Relaxed structures: amorphous Ti50Bi25Pb25 oxide

A learned potential made each cell by melting and quenching, and DFT then relaxed it at 0 K.

A cell of the glass, with its volume free (Bi10O63Pb10Ti19), relaxed in r2SCAN+rVV10:
102
Lattice="11.4901 0 0 0 11.4901 0 0 0 11.4901" pbc="T T T"
O 3.345 5.478 0.058
O 11.155 10.682 0.37
O 8.616 4.02 0.534
O 0.025 3.935 0.585
O 3.743 7.956 0.667
Pb 10.036 1.133 0.779
Ti 1.76 4.372 0.764
O 9.37 6.736 0.922
Bi 7.776 9.095 0.901
Ti 5.04 6.201 0.952
O 1.192 6.292 1.043
O 2.862 2.766 1.195
O 6.393 7.325 1.228
O 5.813 10.076 1.244
Bi 6.347 0.65 1.265
O 5.972 4.483 1.298
O 2.29 10.8 1.305
O 8.264 11.276 1.468
Ti 0.395 9.656 1.737
Ti 7.599 4.116 2.057
O 10.474 8.697 2.248
O 7.873 2.31 2.329
Bi 3.645 9.459 2.289
O 4.424 6.19 2.668
Ti 9.6 6.984 2.694
O 1.684 8.444 2.712
O 1.914 4.655 2.765
Bi 1.775 0.922 2.926
Ti 1.336 6.488 2.958
O 0.145 10.958 3.138
Pb 4.132 3.972 3.2
O 8.556 5.342 3.189
O 11.117 6.306 3.473
O 8.329 8.01 3.539
O 6.139 0.68 3.589
Bi 6.125 7.866 3.752
Pb 9.504 10.435 3.986
O 2.921 11.025 4.036
Ti 7.33 1.872 4.14
O 6.799 3.746 4.078
O 1.996 6.667 4.675
O 8.792 0.998 4.899
O 1.867 2.061 4.874
Ti 7.872 5.083 5.004
O 6.507 6.262 4.996
Pb 1.73 9.454 5.286
Pb 0.976 4.113 5.41
O 4.234 7.887 5.413
O 3.377 4.61 5.476
O 6.704 8.969 5.639
O 9.033 3.483 5.869
O 10.792 9.772 5.915
O 6.764 1.988 6.027
Ti 3.26 6.354 5.976
O 9.163 6.018 6.097
Pb 5.627 11.289 6.235
Ti 2.253 1.38 6.55
Bi 5.253 3.445 6.67
Bi 8.948 8.202 6.718
Ti 8.629 1.62 6.769
Ti 5.562 8.073 6.828
O 1.402 11.28 6.825
O 7.112 4.774 6.944
O 4.035 1.482 6.956
O 10.348 0.946 7.221
O 1.922 6.221 7.289
O 4.784 6.295 7.394
O 1.493 2.707 7.485
Ti 9.022 4.504 7.452
Ti 11.023 10.777 7.461
O 7.62 0.295 7.671
O 4.914 9.426 7.728
O 7.108 7.499 7.92
O 10.851 4.723 8.033
O 10.662 7.579 7.992
O 9.452 9.992 8.248
O 8.661 2.826 8.266
Ti 0.361 6.261 8.259
Ti 6.591 5.824 8.612
O 5.507 3.864 8.795
O 0.442 10.282 9.127
Pb 0.042 2.575 9.217
O 8.252 5.299 9.169
Bi 3.595 5.414 9.295
Ti 8.003 11.226 9.465
O 3.099 7.539 9.638
O 0.795 6.346 9.972
Pb 7.219 2.89 10.106
O 5.577 6.151 10.132
Pb 10.344 8.836 10.071
Pb 4.844 9.15 10.072
O 9.267 0.761 10.193
O 3.183 10.71 10.155
O 6.564 0.507 10.334
O 2.014 3.655 10.289
O 7.867 9.549 10.31
Ti 1.492 10.672 10.628
O 1.296 1.058 10.713
Bi 3.2 1.95 10.746
Bi 10.07 5.247 11.085
Ti 2.207 7.337 11.244
O 1.213 8.855 11.461

A cell of the glass, with its volume free (Bi10O62Pb9Ti19), relaxed in r2SCAN+rVV10:
100
Lattice="11.4551 0 0 0 11.4551 0 0 0 11.4551" pbc="T T T"
Pb 0.557 0.363 0.022
O 9.386 4.17 0.081
O 7.395 7.167 0.304
O 6.932 9.665 0.275
Ti 5.829 2.196 0.544
O 5.525 0.176 0.61
Ti 0.074 4.007 0.624
O 2.673 1.001 0.732
Ti 8.668 8.499 0.735
Ti 2.83 2.877 1.197
O 3.301 9.88 1.151
O 6.394 3.758 1.325
O 7.445 1.247 1.697
Ti 3.868 0.04 1.832
O 8.793 10.059 1.822
O 1.14 2.833 1.856
O 9.608 7.41 1.895
Ti 6.997 10.904 1.908
O 3.665 4.435 2
Bi 0.237 7.03 2.033
O 10.947 0.432 2.114
O 4.585 2.012 2.077
Pb 8.573 4.786 2.159
O 11.096 4.844 2.227
O 0.252 9.252 2.82
O 5.455 10.407 2.811
Ti 5.193 3.883 2.891
Ti 10.347 10.368 2.953
O 9.422 2.841 3.088
Pb 4.321 8.401 3.052
O 3.221 0.204 3.537
Ti 8.014 1.811 3.536
O 5.999 5.425 3.517
Pb 0.031 1.904 3.777
O 7.687 11.336 3.783
O 6.639 2.829 3.896
O 11.196 6.863 4.203
O 4.123 3.223 4.384
O 9.277 9.34 4.423
Pb 8.946 7.194 4.533
O 10.637 11.29 4.642
Bi 4.889 0.945 4.703
Pb 1.055 5.045 4.813
O 5.788 7.953 4.864
O 2.966 8.85 4.86
Ti 5.734 6.186 5.162
Pb 0.587 8.932 5.229
Ti 8.841 11.052 5.27
O 8.696 1.497 5.372
O 4.071 5.662 5.607
O 5.188 10.542 6.106
Ti 4.008 3.501 6.193
O 1.213 6.726 6.429
Ti 3.597 9.665 6.358
O 3.819 1.684 6.463
O 11.013 4.602 6.507
Pb 8.783 3.493 6.556
O 6.733 6.13 6.706
O 9.572 7.328 6.734
O 0.609 1.73 6.809
O 8.248 10.45 6.864
O 5.654 3.742 6.977
Bi 6.478 8.883 7.018
O 2.492 4.175 7.06
O 2.131 10.456 7.062
Ti 10.994 6.53 7.367
Bi 3.088 6.333 7.548
O 4.289 8.464 7.53
Ti 1.084 0.331 7.849
Bi 0.494 3.377 8.187
Ti 6.27 5.065 8.232
O 9.838 2.595 8.31
O 0.137 7.908 8.549
O 11.108 11.103 8.727
Bi 9.453 9.78 8.812
O 10.712 5.526 8.928
Pb 4.207 1.748 8.991
O 7.708 4.27 9.037
O 4.589 4.977 9.019
O 1.957 1.114 9.194
O 6.621 6.717 9.244
O 6.821 9.365 9.243
O 4.905 11.051 9.519
O 2.095 6.044 9.591
O 8.428 11.34 9.907
Ti 0.626 7.007 10.092
Bi 9.001 2.154 10.224
Bi 8.914 5.783 10.177
O 6.556 1.641 10.35
Ti 6.494 11.111 10.363
Ti 6.308 8.015 10.457
Bi 3.077 9.489 10.547
O 4.513 7.918 10.772
O 9.723 8.522 10.782
Bi 3.722 5.294 10.982
O 11.13 2.382 11.062
O 4.293 3.033 11.173
O 1.431 8.205 11.173
O 1.917 4.043 11.371
O 11.339 5.91 11.403

A cell of the glass, with its volume free (Bi8O60Pb10Ti19), relaxed in r2SCAN+rVV10:
97
Lattice="11.2483 0 0 0 11.2483 0 0 0 11.2483" pbc="T T T"
O 9.934 0.21 0.108
O 1.906 7.615 0.142
Bi 2.158 5.466 0.389
Ti 0.478 0.933 0.518
O 10.33 8.233 0.47
Pb 4.05 2.175 0.558
O 0.978 10.268 0.585
O 7.995 2.64 0.811
Bi 6.966 4.71 1.152
Ti 0.806 8.49 1.197
O 7.639 10.993 1.176
O 9.046 6.029 1.349
Ti 8.957 1.275 1.364
O 2.057 1.032 1.502
O 10.717 2.099 1.543
Ti 6.096 8.303 1.503
O 8.048 8.53 1.545
Ti 2.919 10.527 1.57
O 5.797 6.637 1.725
O 4.883 3.902 1.794
O 4.615 9.409 1.897
O 2.856 5.617 2.614
O 0.127 7.326 2.597
Ti 9.509 7.419 2.562
O 2.02 9.154 2.552
O 4.012 0.291 2.827
Ti 7.916 10.286 2.887
O 9.058 0.571 3.115
O 7.358 4.581 3.202
Ti 3.928 4.258 3.343
O 6.564 8.964 3.441
O 2.667 2.906 3.485
Pb 0.376 3.593 3.539
O 9.45 9.239 3.461
O 6.556 0.194 3.588
Bi 11.199 11.049 3.598
Ti 5.019 10.101 3.706
O 9.019 6.602 4.098
Pb 2.227 7.442 4.059
O 5.034 2.472 4.329
O 2.051 0.093 4.368
Ti 3.448 1.406 4.38
O 4.182 8.719 4.566
O 11.194 1.68 4.68
Ti 8.158 4.534 4.773
O 4.189 5.182 4.916
Ti 6.407 1.39 5.066
O 7.742 2.668 5.09
O 4.755 0.044 5.293
Bi 5.671 7.144 5.291
O 9.983 4.245 5.372
O 1.519 4.669 5.497
O 0.005 10.196 5.583
Pb 9.408 8.228 5.683
O 7.64 0.015 5.947
O 7.16 5.396 5.972
O 2.899 1.531 6.236
Ti 1.495 11.218 6.179
Pb 9.665 1.829 6.333
Ti 0.054 4.911 6.639
Ti 3.139 5.337 6.56
O 4.082 6.878 6.837
O 6.962 8.167 6.782
O 5.694 1.683 6.974
O 10.445 6.506 7.038
O 2.795 10.245 7.022
Ti 4.233 0.288 7.196
O 0.705 0.821 7.607
O 3.965 4.166 7.727
O 1.682 5.715 7.717
Bi 7.483 10.139 7.654
O 11.012 3.612 7.862
O 7.937 3.542 8.003
Bi 7.856 5.842 8.156
O 5.436 10.389 8.16
Ti 6.624 2.369 8.409
Bi 1.913 2.54 8.374
Pb 0.561 7.358 8.687
O 3.51 0.968 8.79
O 7.567 1.003 9.026
O 5.897 5.874 9.027
Pb 4.642 7.795 9.18
Ti 4.511 4.528 9.436
Pb 1.907 10.554 9.406
O 9.021 7.527 9.613
Pb 9.52 2.898 9.702
O 5.7 3.162 9.838
O 1.027 1.54 10.185
O 8.667 4.96 10.163
O 3.055 3.609 10.32
O 0.109 5.812 10.334
O 3.836 6.009 10.445
Pb 5.675 10.997 10.598
Ti 9.685 6.325 10.846
O 6.222 8.776 10.87
Bi 8.719 9.466 10.916
O 3.504 10.496 11.089

A cell of the glass, with its volume free (Bi10O62Pb9Ti19), relaxed in r2SCAN+rVV10:
100
Lattice="11.3573 0 0 0 11.3573 0 0 0 11.3573" pbc="T T T"
O 4.246 11.21 0.046
O 8.707 6.271 0.054
O 0.083 4.53 0.522
O 7.322 10.475 0.497
O 4.872 2.884 1.031
O 3.706 5.498 0.991
Ti 5.417 4.635 1.212
O 1.38 0.411 1.318
O 2.209 3.134 1.312
O 8.743 8.662 1.589
Pb 10.233 6.968 1.659
Bi 2.969 10.512 1.908
O 7.127 4.277 1.988
Pb 3.922 7.398 1.988
Ti 8.064 10.361 2.181
O 10.971 2.146 2.366
Ti 3.581 2.722 2.399
O 9.774 11.063 2.445
O 5.722 6.259 2.494
O 7.253 0.749 2.572
Bi 0.613 3.98 2.634
Ti 0.08 0.305 2.747
Bi 8.583 2.537 2.816
O 3.683 1.006 3.004
O 1.126 9.962 3.116
O 4.609 4.082 3.334
O 7.038 9.695 3.649
O 9.857 4.435 3.742
Ti 6.555 5.047 3.715
O 2.665 6.787 3.678
O 2.274 3.094 3.962
O 7.862 6.264 4.095
Pb 5.789 0.352 4.283
O 7.088 3.282 4.412
O 0.196 0.717 4.593
Bi 1.817 8.548 4.716
O 3.553 9.875 4.725
O 9.133 1.85 4.929
Bi 6.237 8.086 4.941
Bi 3.463 4.97 5.009
Ti 9.409 5.581 5.005
O 10.59 7.019 5.073
Bi 2.361 1.335 5.279
O 5.558 5.643 5.326
Pb 9.037 10.113 5.534
Ti 10.55 1.588 6.126
Ti 7.69 2.696 6.13
O 7.95 8.049 6.154
O 6.995 0.998 6.319
O 3.461 7.925 6.286
O 0.786 2.396 6.44
O 3.57 2.922 6.385
O 8.198 4.773 6.354
O 10.703 5.007 6.491
O 5.699 9.704 6.472
Ti 3.807 9.829 6.699
O 1.855 10.419 6.708
O 1.548 6.166 6.892
Ti 11.152 6.949 6.878
O 10.426 8.878 6.856
O 10.561 0.121 7.245
O 4.362 0.308 7.249
O 6.133 3.358 7.153
O 9.307 2.657 7.292
Bi 6.221 5.478 7.562
Ti 0.401 9.947 7.66
O 8.092 10.247 7.651
Ti 4.732 2.139 7.809
Pb 1.821 3.889 7.822
Ti 6.385 11.037 7.782
Ti 9.53 4.533 7.86
Ti 2.841 7.154 7.94
O 3.963 5.734 7.97
O 9.69 6.651 8.013
Ti 8.508 8.232 8.041
O 0.938 8.152 8.159
O 3.541 9.036 8.414
O 6.221 1.353 8.776
O 7.087 7.535 8.765
O 8.012 4.725 9.034
O 3.695 2.621 9.114
O 10.779 4.138 9.17
O 0.342 10.284 9.473
O 6.11 10.368 9.486
Pb 9.513 11.34 9.522
O 9.127 8.992 9.717
O 2.407 7.045 9.879
Ti 1.14 8.441 10.21
Pb 1.917 0.65 10.416
Pb 4.455 8.99 10.395
O 11.2 1.692 10.508
Ti 10.587 3.314 10.804
Pb 2.393 4.724 10.816
Ti 7.882 4.778 10.85
O 6.073 5.03 10.915
Bi 6.072 0.787 10.983
Bi 7.643 8.3 11.059
O 2.28 9.486 11.213
O 8.811 3.232 11.309
O 0.018 7.752 11.304

A cell of the glass, with its volume free (Bi10O63Pb10Ti19), relaxed in r2SCAN+rVV10:
102
Lattice="11.4728 0 0 0 11.4728 0 0 0 11.4728" pbc="T T T"
O 5.709 2.257 0.005
Ti 1.466 6.378 0.006
Bi 4.257 8.603 0.143
O 5.772 7.099 0.325
O 8.47 3.068 0.374
O 4.733 11.075 0.355
Pb 5.047 4.825 0.521
Ti 6.197 0.527 0.716
Pb 1.962 2.849 0.944
O 0.615 4.818 0.949
O 0.211 7.294 1.024
O 8.889 8.064 1.062
O 2.888 6.006 1.248
O 7.303 10.536 1.195
O 0.118 9.975 1.381
O 9.348 0.719 1.591
O 7.106 5.192 1.602
Ti 10.266 8.664 1.914
O 9.748 5.017 1.992
Ti 11.277 5.965 2.373
O 6.255 0.97 2.59
Bi 2.19 10.227 2.739
Bi 8.19 3.75 2.772
Ti 8.033 10.986 2.761
Bi 7.041 6.948 2.918
O 1.85 1.498 3.066
Ti 3.134 6.294 3.051
O 2.663 8.064 3.058
O 9.461 9.889 3.127
O 3.367 4.026 3.181
O 4.954 6.383 3.24
O 10.516 7.389 3.271
Bi 10.797 0.853 3.437
O 1.162 5.644 3.558
O 10.614 3.113 3.735
O 6.679 10.16 3.859
O 3.964 10.707 4.018
Ti 5.358 0.328 4.126
O 8.702 0.84 4.126
Ti 2.746 2.654 4.125
O 7.73 5.343 4.214
O 0.954 10.255 4.452
O 4.334 1.861 4.769
Pb 5.092 4.691 5.158
O 3.164 5.923 5.173
O 7.252 7.789 5.284
O 1.569 3.361 5.368
Ti 1.301 5.771 5.406
Bi 10.757 8.842 5.43
Ti 11.079 3.216 5.461
Pb 3.373 8.463 5.611
Ti 6.897 9.578 5.618
O 11.057 1.344 5.691
O 1.053 7.515 5.711
O 6.218 0.233 5.798
O 11.29 5.022 6.179
O 8.483 10.011 6.268
Pb 8.596 0.94 6.359
O 9.302 3.357 6.37
Bi 1.323 11.437 6.61
Bi 8.166 6.381 6.7
O 5.566 9.189 6.88
O 11.146 10.246 7.024
Pb 4.655 1.37 7.176
O 4.284 3.648 7.191
O 9.953 7.722 7.242
O 2.675 9.84 7.412
O 5.973 5.876 7.466
O 3.718 7.353 7.77
Ti 9.768 3.688 8.108
Ti 5.537 7.86 8.121
O 11.4 2.923 8.292
Pb 2.182 4.527 8.401
O 7.446 7.749 8.381
Ti 5.395 4.42 8.54
O 1.004 7.977 8.522
O 6.133 2.528 8.613
O 9.671 5.436 8.637
Pb 9.058 9.598 8.559
O 1.246 0.467 8.723
Ti 10.935 6.985 8.787
Ti 2.676 8.566 8.766
O 8.848 2.762 9.324
O 4.083 4.929 9.602
O 4.986 8.741 9.595
Ti 0.505 1.801 9.72
O 0.578 5.752 9.948
O 1.991 2.892 9.955
O 10.146 7.982 9.957
Pb 3.453 0.515 10.101
O 6.674 4.538 10.073
O 10.45 0.435 10.197
Ti 7.034 2.699 10.233
O 2.675 9.888 10.224
O 2.666 7.431 10.571
Bi 0.472 10.287 10.715
O 7.632 0.831 10.773
Pb 7.789 6.805 10.819
O 1.502 0.657 11.307
Bi 10.119 4.488 11.287
Ti 9.328 1.354 11.392
O 11.024 2.57 11.359

A cell of the glass, with its volume free (Bi10O62Pb9Ti19), relaxed in r2SCAN+rVV10:
100
Lattice="11.2602 0 0 0 11.2602 0 0 0 11.2602" pbc="T T T"
Pb 2.363 9.895 0.156
Pb 8.297 8.185 0.289
Bi 5.899 0.02 0.404
O 11.242 8.813 0.375
Ti 5.11 7.966 0.572
O 2.565 4.885 0.799
Ti 3.336 2.991 0.949
O 3.201 7.891 0.918
O 0.062 0.359 0.997
O 10.477 4.075 1.01
O 8.168 5.781 0.991
Bi 6.396 4.456 1.1
O 5.078 6.212 1.248
O 4.257 1.121 1.433
O 1.58 2.789 1.633
O 6.826 2.099 1.681
O 6.151 8.806 1.706
Pb 9.118 1.096 1.935
O 0.846 6.609 2.117
O 9.55 7.479 2.071
Ti 0.025 8.157 2.172
Bi 2.957 6.188 2.423
O 4.418 3.43 2.451
O 9.211 10.131 2.533
Ti 0.243 4.038 2.668
Ti 5.469 1.868 2.799
Ti 8.777 5.989 2.844
O 1.474 9.313 2.845
Pb 1.391 0.839 2.934
O 7.232 4.836 3.226
O 5.874 0.049 3.306
O 11 2.438 3.456
O 10.13 5.023 3.575
O 1.67 4.583 3.653
Pb 4.766 9.382 3.852
O 10.705 8.457 4.05
Ti 9.379 9.998 4.264
O 8.195 6.853 4.405
O 6.056 2.144 4.55
O 8.635 0.705 4.568
Ti 1.087 9.564 4.632
O 11.047 10.905 4.572
O 7.471 9.781 4.882
O 2.66 10.465 5.034
Ti 6.688 0.333 5.095
Ti 7.141 5.208 5.078
O 5.694 7.72 5.333
Bi 9.727 2.384 5.38
O 5.496 4.686 5.609
Pb 2.37 3.716 5.715
O 1.304 8.015 5.746
O 7.888 3.718 5.772
Bi 10.629 6.941 5.782
Ti 7.407 8.102 5.911
O 5.142 10.842 5.871
O 1.732 1.47 6.049
O 9.364 8.711 6.092
Pb 3.917 6.592 6.162
Ti 3.44 0.421 6.321
Ti 6.044 2.892 6.355
O 4.319 2.138 6.544
O 7.032 1.33 6.717
O 7.683 6.261 6.693
O 0.501 4.711 6.82
O 10.381 1.297 7.142
O 0.622 10.264 7.185
O 3.33 8.509 7.344
Ti 0.813 0.904 7.629
Ti 1.532 8.772 7.649
O 7.154 8.752 7.603
Pb 9.176 10.26 7.755
O 0.051 7.518 7.906
O 2.944 0.168 7.989
O 6.212 3.65 8.116
O 5.031 6.634 8.103
Ti 0.826 4.416 8.536
O 1.212 2.524 8.561
O 2.796 4.48 8.58
Bi 6.896 5.717 8.624
Bi 5.192 8.871 8.583
Pb 7.784 2.033 9.135
Bi 3.956 2.376 9.075
O 10.485 4.068 9.486
O 1.636 8.664 9.523
O 10.01 9.159 9.536
O 0.172 0.281 9.573
O 1.073 5.977 9.814
Ti 11.238 7.608 9.776
O 5.783 1.189 9.878
Bi 3.241 5.833 10.205
O 9.743 6.59 10.296
O 6.114 7.582 10.275
O 7.948 3.924 10.49
O 2.645 1.822 10.786
Bi 0.504 2.139 10.842
O 4.438 3.767 10.804
O 4.611 9.715 10.82
Ti 10.488 10.522 10.804
Ti 9.504 4.819 10.906
O 8.878 0.014 10.992
